Relaxed point defects in In2GeS (I-42d)

Each is one defect in a periodic cell, named by the atoms that it adds and removes. Nearby atoms may have rearranged, and its site needn't be the most stable one. Unless it was free, the lattice is the bulk crystal's, which may come from another functional.

One interstitial Ge atom (Ge13In24S12, charge -2), loosely relaxed in r2SCAN:
49
Lattice="3.005 -9.015 -6.1577 3.005 9.015 -6.1577 9.015 -3.005 6.1577" pbc="T T T"
Ge 5.954 3.022 -9.256
Ge 5.872 -2.979 -9.232
In 7.89 -2.031 -7.998
In 4.583 1.361 -7.785
In 4.427 -4.47 -7.659
S 8.007 -0.187 -6.41
S 5.963 -6.037 -6.188
Ge 14.883 -2.957 -6.165
S 11.873 0.037 -6.172
Ge 3.138 2.913 -6.249
S 5.907 6.028 -6.192
Ge 9.202 -3.277 -6.103
Ge 5.856 0.273 -5.801
In 4.384 -7.497 -4.664
In 10.093 -1.298 -4.698
In 4.29 4.553 -4.654
In 7.573 -4.638 -4.615
In 4.523 -1.599 -4.602
In 13.467 -4.371 -4.515
In 7.298 1.915 -4.402
S 6.017 -9.096 -3.384
S 6.045 -3.069 -3.066
S 11.832 -2.937 -3.095
Ge 2.973 -0.099 -3.092
S 11.978 3.033 -3.08
Ge 8.869 -6.159 -2.956
Ge 8.9 0.296 -3.048
S 5.817 3.308 -2.814
In 10.395 -10.51 -1.552
In 10.482 -4.608 -1.586
In 7.567 -1.413 -1.614
In 4.462 1.422 -1.579
In 7.162 -7.539 -1.458
In 4.469 -4.557 -1.533
In 1.39 -1.399 -1.524
In 10.582 1.386 -1.456
In 7.772 4.43 -1.421
S 9.078 -2.945 -0.051
Ge 6.037 -0.013 -0.075
Ge 11.946 -6.017 0.04
Ge 5.965 -5.837 0.133
S 9.13 2.88 0.158
In 4.566 -1.545 1.379
In 10.468 -7.534 1.515
In 7.55 -4.367 1.515
In 10.652 -1.481 1.53
In 7.379 1.469 1.586
Ge 5.969 -2.988 3.043
S 8.994 -0.028 3.068

One interstitial Ge atom (Ge13In24S12, charge -4), loosely relaxed in r2SCAN:
49
Lattice="3.005 -9.015 -6.1577 3.005 9.015 -6.1577 9.015 -3.005 6.1577" pbc="T T T"
Ge 5.924 -3.011 -9.261
S 8.965 -0.068 -9.183
Ge 5.93 2.966 -9.233
In 7.465 -1.671 -7.667
In 4.656 -4.614 -7.6
In 4.345 1.654 -7.595
Ge 3.075 -3.013 -6.278
Ge 8.99 -3.249 -6.246
S 5.891 -0.035 -6.181
Ge 8.899 3 -6.221
S 11.927 -0.104 -6.092
S 5.972 -6.193 -6.006
Ge 14.756 -3.47 -5.77
In 10.381 -1.699 -4.698
In 7.433 1.479 -4.711
In 4.564 4.816 -4.705
In 4.273 -7.713 -4.565
In 4.41 -1.605 -4.572
In 12.853 -5.015 -4.503
In 7.548 -4.624 -4.535
Ge 8.928 -0.101 -3.341
S 5.844 2.972 -3.289
S 6.061 -3 -3.152
Ge 9.023 -6.153 -3.024
Ge 3.105 -0.121 -2.877
S 11.845 -2.845 -2.85
In 10.652 1.605 -2.363
In 7.431 4.555 -1.893
In 4.554 -4.515 -1.72
In 7.459 -7.526 -1.483
In 10.42 -4.568 -1.51
In 4.603 1.46 -1.457
In 1.427 -1.424 -1.366
In 10.444 -10.891 -1.218
In 8.264 -0.818 -0.943
S 9.164 3.074 -0.946
Ge 12.187 0.724 -0.43
S 3.25 -2.836 -0.003
S 9.067 -3.092 0.105
Ge 6.273 0.42 0.184
Ge 10.042 0.426 0.64
In 10.645 -7.545 1.392
In 7.326 -4.423 1.419
In 4.739 -1.205 1.455
In 8.008 1.755 1.783
In 10.456 -1.623 2.039
S 9.202 -5.724 2.67
Ge 5.979 -2.845 2.989
S 8.876 -0.199 3.756

One interstitial Ge atom (Ge13In24S12, charge +1, atomic moments summing to 0.6 μB), loosely relaxed in r2SCAN:
49
Lattice="3.005 -9.015 -6.1577 3.005 9.015 -6.1577 9.015 -3.005 6.1577" pbc="T T T"
Ge 5.93 -3.095 -9.271
S 8.994 0.004 -9.224
Ge 5.985 3.06 -9.193
In 7.426 -1.51 -7.699
In 4.436 1.57 -7.719
In 4.507 -4.598 -7.571
Ge 3.041 -2.994 -6.17
Ge 8.969 -2.993 -6.217
S 5.959 0.044 -6.184
Ge 3.133 -9.006 -6.091
S 6.077 -6.034 -6.1
In 10.437 -1.468 -4.695
In 4.552 4.553 -4.689
In 7.636 -4.527 -4.61
In 13.572 -4.356 -4.611
In 4.533 -1.555 -4.621
In 7.564 1.508 -4.647
In 4.481 -7.453 -4.545
S 6.002 3.025 -3.153
Ge 9.07 -6.074 -3.109
S 6.071 -3.034 -3.083
S 11.966 -2.977 -3.103
Ge 3.132 -0.055 -3.061
Ge 8.989 -0.024 -3.116
In 10.484 1.591 -1.748
In 7.433 4.688 -1.716
In 10.532 -4.594 -1.57
In 4.559 1.499 -1.555
In 7.547 -7.488 -1.546
In 4.556 -4.547 -1.526
In 7.524 -1.46 -1.528
In 1.561 -1.444 -1.527
In 10.482 -10.726 -1.413
S 9.166 3.347 -0.319
S 9.043 -9.029 0.015
Ge 6.05 -6.026 -0.014
S 3.091 -2.962 0.008
S 9.047 -3.028 -0.033
Ge 6.074 0.072 -0.025
Ge 11.903 0.102 0.008
In 10.587 -7.494 1.52
In 7.457 -4.475 1.507
In 4.591 -1.371 1.518
Ge 10.259 1.549 1.467
In 10.589 -1.664 1.584
In 7.599 1.466 1.555
S 9.066 -5.932 3.027
Ge 6.016 -2.926 2.997
S 9.124 -0.313 3.367

One interstitial Ge atom (Ge13In24S12, charge +3, atomic moments summing to 0.6 μB), loosely relaxed in r2SCAN:
49
Lattice="3.005 -9.015 -6.1577 3.005 9.015 -6.1577 9.015 -3.005 6.1577" pbc="T T T"
Ge 6.066 -2.972 -9.37
In 4.614 1.793 -8.029
In 7.556 -1.526 -7.82
In 4.674 -4.366 -7.71
S 6.039 0.18 -6.372
S 6.125 -5.975 -6.233
Ge 3.064 -2.853 -6.229
Ge 9.022 -2.941 -6.226
Ge 3.048 2.864 -6.151
Ge 9.094 2.814 -6.019
Ge 3.747 -0.156 -5.747
In 4.561 -7.423 -4.693
In 7.68 -4.496 -4.663
In 13.639 -4.485 -4.748
In 10.509 -1.469 -4.71
In 4.518 4.454 -4.659
In 7.545 1.39 -4.521
In 4.114 -2.391 -3.816
Ge 3.183 -5.687 -3.293
S 12.098 -2.93 -3.233
Ge 3.146 0.05 -3.156
S 6.038 -8.929 -3.123
Ge 9.084 -6.025 -3.099
Ge 9.028 -0.137 -3.059
S 6.071 3.023 -3.103
S 12.015 2.981 -3.046
S 6.217 -3.224 -2.804
In 10.499 -4.366 -1.691
In 10.583 -10.548 -1.586
In 7.558 -7.461 -1.558
In 1.548 -1.517 -1.565
In 10.494 1.371 -1.547
In 4.68 1.483 -1.543
In 7.543 4.583 -1.548
In 7.589 -1.49 -1.412
In 4.599 -4.714 -1.308
Ge 0.122 0.074 -0.063
S 9.076 3.017 -0.059
S 9.078 -9.005 -0.045
S 3.069 -3.029 0.003
S 9.067 -3.056 0.104
Ge 6.072 0.005 0.054
In 10.449 -7.372 1.409
In 7.559 1.556 1.508
In 7.425 -4.52 1.589
In 4.561 -1.473 1.555
In 10.433 -1.437 1.646
Ge 6.025 -2.961 3.086
S 9.056 0.119 3.144

One interstitial Ge atom (Ge13In24S12, charge -1, atomic moments summing to 0.6 μB), loosely relaxed in r2SCAN:
49
Lattice="3.005 -9.015 -6.1577 3.005 9.015 -6.1577 9.015 -3.005 6.1577" pbc="T T T"
Ge 5.829 -3.126 -9.363
Ge 5.935 3.012 -9.243
In 7.717 -1.834 -8.27
In 4.623 1.338 -7.748
In 4.419 -4.438 -7.613
Ge 3.096 2.883 -6.287
S 5.979 -5.989 -6.177
Ge 14.9 -2.94 -6.176
S 8.036 -0.493 -6.247
S 11.928 0.012 -6.179
S 5.926 6.024 -6.176
Ge 8.998 -3.006 -6.088
Ge 8.952 3.109 -6.041
Ge 5.886 0.175 -5.789
In 4.374 -7.438 -4.693
In 4.37 4.447 -4.707
In 7.527 -4.54 -4.572
In 13.486 -4.437 -4.614
In 4.481 -1.576 -4.52
In 10.411 -1.428 -4.541
In 7.384 1.803 -4.391
S 6.033 -9.005 -3.384
S 11.928 -3.03 -3.064
Ge 2.943 -0.061 -3.053
Ge 8.98 0.177 -3.072
S 11.968 3.028 -3.063
Ge 8.887 -6.096 -2.987
S 5.997 -3.051 -2.993
S 5.866 3.243 -2.877
In 10.438 -10.508 -1.601
In 7.577 -1.42 -1.59
In 4.452 1.442 -1.562
In 7.247 -7.531 -1.462
In 4.443 -4.583 -1.513
In 10.46 -4.61 -1.523
In 1.392 -1.412 -1.509
In 10.543 1.421 -1.456
In 7.586 4.612 -1.461
Ge 6.056 0.033 -0.087
S 9.048 -2.961 -0.006
Ge 11.946 -5.993 0.089
S 9.017 2.972 0.053
In 4.596 -1.511 1.362
In 10.468 -7.53 1.539
In 7.511 -4.428 1.523
In 10.632 -1.474 1.542
In 7.39 1.513 1.573
Ge 5.965 -2.967 3.021
S 9.005 0.026 3.064

One interstitial Ge atom (Ge13In24S12, charge -3, atomic moments summing to 0.6 μB), relaxed in r2SCAN:
49
Lattice="3.005 -9.015 -6.1577 3.005 9.015 -6.1577 9.015 -3.005 6.1577" pbc="T T T"
Ge 5.956 -3.111 -9.224
S 8.937 -0.044 -9.163
Ge 5.91 2.986 -9.218
In 7.418 -1.629 -7.67
In 4.31 1.572 -7.681
In 4.62 -4.627 -7.561
Ge 8.954 -3.188 -6.257
Ge 3.082 -3.009 -6.23
S 5.877 -0.021 -6.207
S 11.921 -0.086 -6.084
S 5.978 -6.188 -5.993
Ge 14.812 -3.399 -5.834
In 7.465 1.498 -4.756
In 10.354 -1.663 -4.687
In 4.536 4.727 -4.747
In 4.276 -7.655 -4.552
In 13.071 -5.028 -4.56
In 7.559 -4.608 -4.556
In 4.446 -1.603 -4.548
Ge 8.912 -0.063 -3.297
S 5.864 2.973 -3.299
Ge 9.057 -6.13 -3.056
S 6.078 -3.013 -3.128
S 11.888 -2.999 -3.012
Ge 3.157 -0.1 -2.863
In 10.58 1.686 -2.292
In 7.384 4.595 -1.897
In 4.544 -4.517 -1.691
In 7.497 -7.527 -1.52
In 10.431 -4.599 -1.49
In 1.446 -1.416 -1.415
In 4.649 1.457 -1.419
In 10.394 -10.881 -1.234
In 8.132 -0.864 -0.964
S 9.049 3.11 -0.8
Ge 12.176 0.664 -0.496
Ge 5.96 -5.995 -0.085
S 3.208 -2.862 0.003
S 9.127 -3.054 0.092
Ge 6.249 0.409 0.292
Ge 10.008 0.376 0.571
In 10.621 -7.526 1.425
In 7.361 -4.369 1.386
In 4.657 -1.234 1.478
In 8.074 1.681 1.865
In 10.528 -1.596 2.035
S 9.162 -5.697 2.71
Ge 5.963 -2.861 2.972
S 8.893 -0.225 3.758

One interstitial In atom (Ge12In25S12, charge +3), relaxed in r2SCAN:
49
Lattice="3.005 -9.015 -6.1577 3.005 9.015 -6.1577 9.015 -3.005 6.1577" pbc="T T T"
Ge 6.139 -3.057 -9.184
S 8.968 -0.005 -9.223
In 4.551 1.465 -7.794
In 7.574 -1.443 -7.568
In 4.558 -4.478 -7.51
Ge 3.08 3.056 -6.201
S 6.03 -6.048 -6.083
Ge 8.991 -3.087 -6.14
Ge 2.993 -2.972 -6.132
S 5.98 0.023 -6.146
S 12 -0.005 -6.149
Ge 9.006 3.003 -6.146
In 10.454 -1.511 -4.671
In 4.433 -7.483 -4.56
In 7.508 -4.509 -4.56
In 13.637 -4.345 -4.598
In 4.475 -1.515 -4.603
In 7.574 1.508 -4.61
In 4.7 4.508 -4.643
Ge 2.982 -5.936 -3.063
S 5.988 -3.001 -3.075
S 11.985 -3.012 -3.076
Ge 8.98 -0.07 -3.117
Ge 3.05 -0.022 -3.056
S 6.027 2.969 -3.062
Ge 8.942 -5.996 -3.023
In 10.555 1.445 -1.752
In 10.521 -4.596 -1.56
In 1.51 -1.48 -1.569
In 7.482 4.593 -1.616
In 10.44 -10.604 -1.472
In 7.466 -7.49 -1.514
In 4.536 -4.549 -1.523
In 7.501 -1.485 -1.544
In 4.488 1.473 -1.522
S 9.02 -3.034 -0.06
Ge 5.955 -0.06 -0.054
S 3.051 -2.973 -0.03
Ge 0.09 0.049 -0.038
S 9.033 2.996 0.006
In 10.537 -7.515 1.508
In 7.469 -4.496 1.497
In 10.584 -1.689 1.486
In 7.209 1.51 1.515
In 4.528 -1.487 1.568
In 10.55 1.506 1.559
S 9.031 -5.966 3.024
Ge 6.033 -2.998 3.043
S 8.999 0.003 3.042

One interstitial In atom (Ge12In25S12, charge +1), loosely relaxed in r2SCAN:
49
Lattice="3.005 -9.015 -6.1577 3.005 9.015 -6.1577 9.015 -3.005 6.1577" pbc="T T T"
Ge 6.021 -3.06 -9.194
S 8.986 0.013 -9.226
In 4.498 1.556 -7.76
In 4.524 -4.61 -7.552
In 7.497 -1.49 -7.636
Ge 3.043 -2.996 -6.17
Ge 9.01 -3.007 -6.183
S 5.967 0.043 -6.18
Ge 3.112 -9.036 -6.09
S 6.094 -6.052 -6.09
S 12.044 -0.023 -6.141
In 10.45 -1.469 -4.66
In 4.552 4.567 -4.7
In 4.468 -7.463 -4.572
In 7.624 -4.518 -4.599
In 13.589 -4.395 -4.59
In 4.528 -1.553 -4.622
In 7.561 1.517 -4.645
S 5.985 3.036 -3.169
Ge 9.04 -6.061 -3.08
Ge 2.999 -5.944 -3.071
S 6.07 -3.025 -3.082
S 11.985 -2.986 -3.084
Ge 3.123 -0.072 -3.053
Ge 9.003 0.007 -3.106
In 7.423 4.729 -1.772
In 10.468 1.604 -1.684
In 10.534 -4.593 -1.562
In 4.551 1.511 -1.583
In 7.537 -7.51 -1.54
In 4.564 -4.556 -1.534
In 1.543 -1.454 -1.535
In 7.538 -1.449 -1.541
In 10.456 -10.765 -1.401
S 9.062 3.383 -0.328
Ge 6.052 0.071 -0.067
Ge 6.052 -6.03 -0.016
S 3.09 -2.963 -0.019
S 9.051 -3.02 -0.039
Ge 11.988 0.061 -0.047
In 10.569 -7.487 1.512
In 7.461 -4.471 1.496
In 4.574 -1.352 1.491
In 7.491 1.552 1.479
In 10.62 -1.678 1.575
In 10.237 1.481 1.57
Ge 6.01 -2.9 2.949
S 9.047 -5.935 3.028
S 9.11 -0.364 3.394

S in place of one Ge atom (Ge11In24S13, charge +2), relaxed in r2SCAN:
48
Lattice="3.005 -9.015 -6.1577 3.005 9.015 -6.1577 9.015 -3.005 6.1577" pbc="T T T"
Ge 6.108 -3.016 -9.236
Ge 5.906 3 -9.208
In 4.494 -4.409 -7.705
In 7.519 -1.504 -7.673
In 4.463 1.489 -7.664
S 5.963 -6.024 -6.18
Ge 8.991 -3.004 -6.152
Ge 9.016 2.975 -6.158
S 5.991 -0.006 -6.134
In 4.454 -7.416 -4.575
In 13.561 -4.599 -4.567
In 7.519 -4.505 -4.618
In 4.433 -1.493 -4.577
In 10.472 -1.504 -4.639
In 7.556 1.486 -4.61
In 4.483 4.464 -4.646
S 5.96 -9.011 -3.156
S 12.051 -3.017 -3.153
Ge 9.004 -6 -3.101
S 5.984 -3.002 -3.075
Ge 9.03 -0.012 -3.094
Ge 3.012 0.1 -3.064
S 6.014 2.998 -3.084
Ge 9.006 5.911 -3.099
S 12.031 3.054 -3.014
In 10.432 -10.559 -1.61
In 7.517 -7.473 -1.565
In 4.527 -4.586 -1.563
In 10.503 -4.549 -1.565
In 1.604 -1.47 -1.576
In 7.531 -1.47 -1.558
In 10.523 1.442 -1.558
In 4.553 1.473 -1.503
In 7.468 4.542 -1.521
S 9.059 -9.047 -0.006
Ge 12.019 -5.959 -0.007
S 3.011 -2.997 0.009
S 9.027 -3.005 0.005
Ge 6.063 0 -0.004
Ge 12 -0.008 -0.002
S 9.059 3.037 -0.019
In 10.573 -7.473 1.52
In 7.506 -4.531 1.499
In 4.599 -1.485 1.544
In 10.522 -1.482 1.538
In 7.479 1.525 1.543
S 9.009 -0.013 3.15
S 9.015 -3.002 6.153

S in place of one In atom (Ge12In23S13, charge +3), relaxed in r2SCAN:
48
Lattice="3.005 -9.015 -6.1577 3.005 9.015 -6.1577 9.015 -3.005 6.1577" pbc="T T T"
Ge 5.915 0.003 -12.097
Ge 6.116 -2.924 -9.318
Ge 5.871 2.693 -9.35
S 9.103 -0.193 -9.107
In 4.434 -4.343 -7.815
In 7.555 -1.587 -7.631
In 4.426 1.369 -7.602
S 6.185 -5.646 -6.516
Ge 3.022 -2.931 -6.17
Ge 9.126 -3.04 -6.099
S 6.038 -0.041 -6.11
Ge 3.041 2.991 -6.137
S 3.997 -7.424 -4.808
In 7.46 -4.485 -4.682
In 4.538 4.518 -4.688
In 4.429 -1.45 -4.566
In 10.478 -1.459 -4.569
In 7.559 1.507 -4.63
In 13.325 -4.532 -4.466
Ge 9.014 -6.012 -3.14
S 5.952 -3.056 -3.092
S 6.085 3.066 -3.136
S 11.876 -3.061 -2.975
Ge 8.989 0.041 -3.043
Ge 3.029 0.081 -3.006
In 7.493 -7.555 -1.663
In 4.514 -4.755 -1.69
In 10.407 -10.432 -1.565
In 7.473 -1.506 -1.566
In 10.609 1.435 -1.563
In 4.551 1.628 -1.569
In 10.335 -4.569 -1.456
In 7.556 4.539 -1.541
In 1.643 -1.386 -1.375
Ge 5.982 0.032 -0.057
Ge 6.074 -6.09 -0.019
S 3.135 -3.089 -0.036
S 9.076 3.003 -0.014
S 9.062 -8.968 0.055
S 8.979 -2.968 0.051
In 10.609 -7.45 1.527
In 7.557 -4.605 1.541
In 7.478 1.514 1.451
In 4.614 -1.485 1.592
In 10.565 -1.481 1.573
Ge 6.114 -3.092 3.071
S 8.98 0.048 3.073
S 9.135 -5.961 3.18

S in place of one In atom (Ge12In23S13, charge +1), relaxed in r2SCAN:
48
Lattice="3.005 -9.015 -6.1577 3.005 9.015 -6.1577 9.015 -3.005 6.1577" pbc="T T T"
Ge 5.85 2.732 -9.318
Ge 6.041 -3.018 -9.198
S 8.952 -0.038 -9.241
In 7.601 -1.564 -7.71
In 4.662 -4.557 -7.606
In 4.422 1.349 -7.611
S 6.255 -5.952 -6.228
Ge 3.044 3.01 -6.161
Ge 9.019 2.953 -6.199
Ge 3.132 -3.025 -6.136
Ge 9.094 -2.976 -6.148
Ge 14.772 -2.946 -6.051
S 6.043 -0.05 -6.122
S 3.623 -7.097 -5.113
In 7.668 -4.519 -4.659
In 10.485 -1.446 -4.619
In 7.561 1.499 -4.618
In 4.485 4.528 -4.64
In 13.469 -4.574 -4.466
In 4.489 -1.508 -4.543
Ge 9.033 -6.05 -3.072
S 6.054 -3.049 -3.091
Ge 9.018 0.012 -3.057
S 6.072 3.045 -3.113
S 11.915 -3.066 -3.026
Ge 3.101 0.093 -3.03
In 7.438 -7.544 -1.689
In 4.517 -4.651 -1.706
In 10.387 -10.424 -1.633
In 10.5 -4.666 -1.463
In 7.549 -1.508 -1.517
In 1.558 -1.291 -1.47
In 4.649 1.527 -1.501
In 10.554 1.454 -1.549
In 7.553 4.546 -1.512
S 3.008 -3.018 -0.076
S 9.008 -8.94 0.009
S 9.078 -3.029 0.029
Ge 6.074 -0.039 0.02
S 9.062 2.988 0.015
In 10.548 -7.418 1.543
In 7.478 -4.515 1.49
In 10.609 -1.494 1.563
In 4.484 -1.424 1.567
In 7.517 1.477 1.565
Ge 5.992 -3.029 3.028
S 9.073 0.007 3.141
S 9.023 -5.894 3.168

S in place of one In atom (Ge12In23S13, charge +2, atomic moments summing to 0.6 μB), relaxed in r2SCAN:
48
Lattice="3.005 -9.015 -6.1577 3.005 9.015 -6.1577 9.015 -3.005 6.1577" pbc="T T T"
Ge 6.083 -2.933 -9.322
Ge 5.857 2.714 -9.342
S 9.082 -0.158 -9.12
In 4.503 -4.376 -7.777
In 7.56 -1.59 -7.661
In 4.415 1.372 -7.608
S 6.188 -5.719 -6.443
Ge 3.046 -2.946 -6.172
Ge 9.099 -3.022 -6.115
S 6.04 -0.035 -6.121
Ge 3.033 2.995 -6.137
Ge 14.877 -2.969 -5.97
S 3.95 -7.406 -4.825
In 7.527 -4.509 -4.664
In 4.525 4.529 -4.684
In 4.449 -1.467 -4.566
In 10.465 -1.454 -4.589
In 7.57 1.508 -4.622
In 13.347 -4.53 -4.491
Ge 9.006 -6.043 -3.109
S 5.988 -3.046 -3.096
S 6.077 3.067 -3.133
S 11.878 -3.055 -3
Ge 9 0.027 -3.044
Ge 3.048 0.076 -3.019
In 4.536 -4.74 -1.704
In 10.406 -10.427 -1.594
In 7.494 -7.566 -1.634
In 10.594 1.441 -1.561
In 4.553 1.61 -1.557
In 10.375 -4.592 -1.468
In 7.476 -1.481 -1.544
In 7.548 4.547 -1.528
In 1.623 -1.346 -1.382
S 3.113 -3.074 -0.054
Ge 6.067 -6.073 -0.02
S 8.999 -2.978 0.036
Ge 5.979 0.027 -0.038
S 9.058 2.99 -0.009
S 9.061 -8.978 0.051
In 10.61 -7.443 1.534
In 7.557 -4.587 1.531
In 7.473 1.497 1.485
In 4.588 -1.47 1.593
In 10.573 -1.498 1.573
Ge 6.093 -3.09 3.06
S 9.007 0.039 3.087
S 9.122 -5.949 3.179

In in place of one S atom (Ge12In25S11, charge +1), relaxed in r2SCAN:
48
Lattice="3.005 -9.015 -6.1577 3.005 9.015 -6.1577 9.015 -3.005 6.1577" pbc="T T T"
Ge 5.953 -3.144 -9.47
In 7.467 -1.534 -8.155
In 4.497 1.47 -8.161
In 4.551 -4.407 -7.693
Ge 8.836 -2.789 -6.258
Ge 3.193 -2.772 -6.158
In 5.994 -0.007 -6.184
Ge 3.17 2.741 -6.222
S 6.065 -5.921 -6.139
Ge 14.997 -2.972 -6.137
S 6.011 5.966 -6.138
Ge 8.871 2.808 -6.045
In 10.451 -1.361 -4.787
In 4.491 -7.441 -4.701
In 13.497 -4.54 -4.72
In 4.519 4.349 -4.702
In 7.602 -4.391 -4.599
In 4.497 -1.492 -4.221
In 7.542 1.442 -4.208
S 11.879 -3.017 -3.312
S 6.065 -8.953 -3.23
Ge 3.031 -5.888 -3.234
Ge 9.019 -5.946 -3.052
S 12.015 2.976 -3.059
Ge 8.979 6.023 -3.057
S 6.022 -3.095 -2.884
Ge 9.134 -0.117 -2.941
Ge 2.906 0.013 -2.894
S 5.973 3.046 -2.931
In 10.566 -10.556 -1.602
In 7.473 -7.425 -1.545
In 10.537 -4.489 -1.522
In 10.626 1.397 -1.469
In 7.455 4.647 -1.479
In 4.456 -4.671 -1.445
In 1.427 -1.525 -1.439
In 7.572 -1.535 -1.432
In 4.484 1.461 -1.439
S 9.09 -8.931 -0.076
S 8.975 2.977 -0.065
Ge 6.065 0.008 0
S 8.982 -3.097 0.127
In 10.618 -7.341 1.427
In 4.597 -1.515 1.483
In 7.361 -4.606 1.612
In 10.581 -1.562 1.568
In 7.452 1.525 1.577
S 9.063 0.038 3.072

In in place of one S atom (Ge12In25S11, charge +3), relaxed in r2SCAN:
48
Lattice="3.005 -9.015 -6.1577 3.005 9.015 -6.1577 9.015 -3.005 6.1577" pbc="T T T"
Ge 5.893 -3.069 -9.436
In 7.583 -1.672 -8.098
In 4.362 1.66 -8.149
In 4.553 -4.454 -7.698
S 6.066 -5.947 -6.164
Ge 3.08 -2.944 -6.171
Ge 8.852 -2.848 -6.162
Ge 3.109 2.815 -6.163
S 6.027 5.974 -6.153
Ge 8.978 2.866 -6.085
In 5.928 0.102 -6.035
In 13.547 -4.477 -4.787
In 10.451 -1.394 -4.751
In 4.532 -7.499 -4.727
In 4.499 4.44 -4.691
In 7.551 -4.456 -4.578
In 4.285 -1.707 -4.231
In 7.737 1.674 -4.161
S 11.926 -3.003 -3.28
S 6.051 -8.977 -3.177
Ge 3.117 -5.941 -3.212
Ge 9.018 -5.974 -3.063
S 12.017 2.941 -3.059
Ge 8.98 6.015 -3.071
Ge 9.067 -0.152 -2.952
Ge 2.972 0.122 -2.965
S 5.976 3.098 -2.963
S 5.984 -3.107 -2.908
In 10.575 -10.552 -1.649
In 7.519 -7.474 -1.548
In 10.522 -4.514 -1.541
In 1.511 -1.568 -1.546
In 10.54 1.416 -1.47
In 7.466 4.668 -1.467
In 4.481 -4.661 -1.414
In 7.495 -1.54 -1.435
In 4.563 1.49 -1.438
S 9.068 -9.02 -0.064
Ge 0.06 0.045 -0.095
S 8.978 3.014 -0.051
Ge 6.069 0.018 0.034
S 8.998 -3.071 0.075
In 10.53 -7.484 1.465
In 4.586 -1.497 1.505
In 10.511 -1.543 1.53
In 7.424 -4.557 1.605
In 7.481 1.549 1.568
S 9.064 0.043 3.044

In in place of one S atom (Ge12In25S11, charge -1), loosely relaxed in r2SCAN:
48
Lattice="3.005 -9.015 -6.1577 3.005 9.015 -6.1577 9.015 -3.005 6.1577" pbc="T T T"
Ge 5.985 0.034 -12.247
Ge 5.911 -3.132 -9.394
In 7.273 -1.441 -7.995
In 4.699 1.31 -8.019
In 4.449 -4.458 -7.701
S 6.031 -5.999 -6.222
Ge 8.787 -2.805 -6.236
S 11.97 -0.027 -6.198
Ge 3.286 2.766 -6.213
S 6.031 6.001 -6.101
In 6.018 0.016 -5.84
In 4.471 -7.413 -4.652
In 7.568 -4.483 -4.654
In 13.481 -4.538 -4.681
In 10.317 -1.402 -4.659
In 4.517 4.419 -4.65
In 4.472 -1.751 -4.507
In 7.588 1.72 -4.441
S 6.01 -8.965 -3.16
S 11.887 -3.01 -3.241
Ge 9.018 -6.009 -3.114
Ge 3.016 -5.889 -3.14
Ge 2.997 -0.152 -3.049
Ge 9.04 0.106 -3.002
S 12.028 3.015 -3.014
S 6.022 -3.139 -2.949
S 6.007 3.139 -2.915
In 10.553 -10.556 -1.554
In 10.515 -4.544 -1.56
In 7.538 -1.459 -1.566
In 4.49 1.408 -1.587
In 7.484 -7.433 -1.544
In 10.679 1.335 -1.455
In 7.466 4.713 -1.455
In 4.527 -4.648 -1.421
In 1.475 -1.447 -1.433
S 8.997 2.991 -0.067
Ge 11.941 -6.041 0.009
S 9.08 -2.955 -0.002
Ge 6.023 -0.002 -0.04
Ge 6.125 -5.969 0.123
In 10.453 -7.508 1.495
In 4.593 -1.476 1.532
In 7.471 1.494 1.505
In 7.555 -4.419 1.572
In 10.691 -1.558 1.553
S 9.053 -0.03 3.006
Ge 6.016 -2.976 3.1

In in place of one S atom (Ge12In25S11, charge -3), loosely relaxed in r2SCAN:
48
Lattice="3.005 -9.015 -6.1577 3.005 9.015 -6.1577 9.015 -3.005 6.1577" pbc="T T T"
Ge 6.115 -3.051 -9.21
Ge 5.887 3.038 -9.208
In 4.391 1.411 -7.788
In 4.495 -4.4 -7.687
In 7.609 -1.481 -7.749
S 5.99 -6.025 -6.159
Ge 9.02 -3.054 -6.246
In 6.019 0.007 -6.195
S 11.969 -0.04 -6.207
Ge 14.979 -3.001 -6.067
S 6.015 6.008 -6.146
Ge 9.055 3.023 -6.034
In 7.574 -4.51 -4.65
In 10.325 -1.475 -4.677
In 4.415 -7.453 -4.566
In 4.557 -1.592 -4.596
In 7.44 1.589 -4.552
In 4.446 4.439 -4.643
In 13.585 -4.541 -4.498
S 6.102 -8.995 -3.21
S 11.865 -3.017 -3.208
Ge 8.977 -6.03 -3.073
Ge 2.98 -0.108 -3.1
Ge 9.051 0.143 -3.105
S 6.029 -3.113 -2.988
S 6 3.1 -2.936
In 10.526 -4.576 -1.573
In 7.58 -1.424 -1.635
In 4.467 1.416 -1.581
In 10.527 -10.583 -1.533
In 7.454 -7.449 -1.518
In 4.508 -4.658 -1.492
In 1.461 -1.411 -1.473
In 10.536 1.512 -1.5
In 7.613 4.538 -1.471
Ge 6.04 -0.02 -0.074
Ge 12.059 0.02 -0.113
Ge 11.967 -6.002 0.032
S 9.099 -2.937 -0.045
S 9.037 2.978 0.11
In 10.515 -7.519 1.483
In 7.567 -4.422 1.474
In 4.614 -1.525 1.484
In 10.672 -1.456 1.531
In 7.42 1.468 1.551
S 9.019 -5.959 3.081
Ge 6.048 -3.023 3.062
S 9.016 -0.006 3.079
